Relaxed structures: Fdd2 PdF4(100) on P63/mmc MoS2(0001)

1 cell of PdF4(100) on 3 of MoS2(0001), with [011] along [1-100]; the film is strained by +0.9% and −1.6% in the plane and +0.1% along its normal. The learned potential PET-MAD placed the film on the substrate, for up to three pairs of terminations. DFT then relaxed up to 6 Å on each side of the interface, with the rest of the substrate held and the rest of the film rigid, and the same atoms of each slab alone.

The interface (40 F, 12 Mo, 10 Pd and 24 S atoms), relaxed in r2SCAN+rVV10:
86
Lattice="0 5.4989 0 -4.7622 -2.7494 0 0 0 60.48" pbc="T T F"
S -3.176 -1.832 6.768
S -1.589 0.918 6.768
S -0.001 3.667 6.768
Mo -1.59 -0.916 8.323
Mo -3.177 1.833 8.323
Mo -0.002 1.833 8.323
S -3.177 -1.831 9.879
S -1.589 0.918 9.879
S -0.002 3.668 9.879
S -1.587 -0.916 12.929
S -3.175 1.833 12.929
S 0 1.833 12.929
Mo -3.175 -1.833 14.484
Mo -1.587 0.916 14.484
Mo 0 3.666 14.484
S -1.587 -0.916 16.04
S -3.175 1.833 16.04
S 0 1.833 16.04
S -3.175 -1.833 19.13
S -1.587 0.916 19.13
S 0 3.666 19.13
Mo -1.587 -0.916 20.686
Mo -3.175 1.833 20.686
Mo 0 1.833 20.686
S -3.175 -1.833 22.241
S -1.587 0.916 22.241
S 0 3.666 22.241
S -4.744 -0.894 25.263
S -1.573 -0.894 25.268
S -3.156 1.855 25.266
Mo -3.158 -1.812 26.814
Mo -4.748 0.942 26.809
Mo -1.567 0.937 26.813
S -4.745 -0.886 28.343
S -1.573 -0.894 28.377
S -3.155 1.849 28.355
F -4.27 2.919 30.502
F -1.721 1.639 30.738
F -4.107 -0.014 31.207
Pd -0.261 1.243 31.837
F -1.205 -0.47 32.383
F -3.477 3.416 32.956
F -1.063 2.297 33.298
Pd -1.862 4.002 33.929
F -2.635 0.036 34.626
F -0.186 4.253 35.002
F -0.143 1.39 35.295
F -2.521 2.82 35.351
Pd -4.254 2.772 36.336
F -1 -0.035 37.41
F -3.414 1.292 37.406
F -3.413 -1.454 37.523
F -0.995 2.716 37.515
Pd -4.258 0.012 38.602
F -2.561 0.022 39.674
F -0.132 4.128 39.679
F -0.176 1.392 39.812
F -2.506 2.762 39.811
Pd -1.875 1.387 40.882
F -1.033 -0.082 41.958
F -3.381 1.34 41.962
F -3.376 -1.408 42.068
F -1.032 2.67 42.075
Pd -1.877 4.136 43.155
F -2.513 0.004 44.231
F -0.18 4.146 44.227
F -0.124 1.387 44.364
F -2.557 2.766 44.364
Pd -4.256 2.762 45.434
F -1 -0.035 46.514
F -3.414 1.292 46.511
F -3.413 -1.454 46.627
F -0.995 2.716 46.62
Pd -4.258 0.012 47.707
F -2.582 -0.005 48.814
F -0.187 4.086 48.78
F -0.191 1.387 48.888
F -2.603 2.732 49.059
Pd -1.851 1.341 50.018
F -0.924 -0.145 50.957
F -3.314 1.201 51.141
F -0.943 2.562 51.22
F -3.25 -1.494 51.675
Pd -1.548 4.099 52.362
F -1.835 0.033 53.473
F -1.908 2.914 53.729

The strained slab of Fdd2 PdF4(100) alone (40 F and 10 Pd atoms), relaxed in r2SCAN+rVV10:
50
Lattice="0 5.4989 0 -4.7622 -2.7494 0 0 0 38.4" pbc="T T F"
F -4.24 3.016 7.603
F -1.749 1.629 7.976
F -4.127 0.055 8.376
Pd -0.227 1.287 8.939
F -1.125 -0.511 9.516
F -3.421 3.436 10.078
F -1.026 2.314 10.454
Pd -1.838 4.012 11.025
F -2.616 0.064 11.694
F -0.167 4.258 12.098
F -0.12 1.395 12.404
F -2.499 2.851 12.459
Pd -4.238 2.771 13.433
F -0.983 -0.047 14.507
F -3.397 1.28 14.503
F -3.395 -1.466 14.62
F -0.978 2.704 14.613
Pd -4.24 0 15.7
F -2.543 0.009 16.771
F -0.114 4.116 16.776
F -0.159 1.379 16.909
F -2.488 2.749 16.908
Pd -1.858 1.375 17.979
F -1.015 -0.094 19.056
F -3.364 1.328 19.059
F -3.359 -1.42 19.165
F -1.014 2.658 19.172
Pd -1.859 4.124 20.252
F -2.495 -0.008 21.328
F -0.162 4.133 21.324
F -0.107 1.375 21.461
F -2.54 2.754 21.461
Pd -4.239 2.749 22.532
F -0.983 -0.047 23.611
F -3.397 1.28 23.608
F -3.395 -1.466 23.724
F -0.978 2.704 23.717
Pd -4.24 0 24.804
F -2.565 -0.017 25.911
F -0.17 4.074 25.877
F -0.173 1.374 25.986
F -2.586 2.719 26.156
Pd -1.834 1.329 27.115
F -0.907 -0.157 28.055
F -3.296 1.189 28.239
F -0.926 2.55 28.317
F -3.233 -1.507 28.772
Pd -1.531 4.087 29.459
F -1.817 0.021 30.57
F -1.891 2.902 30.826
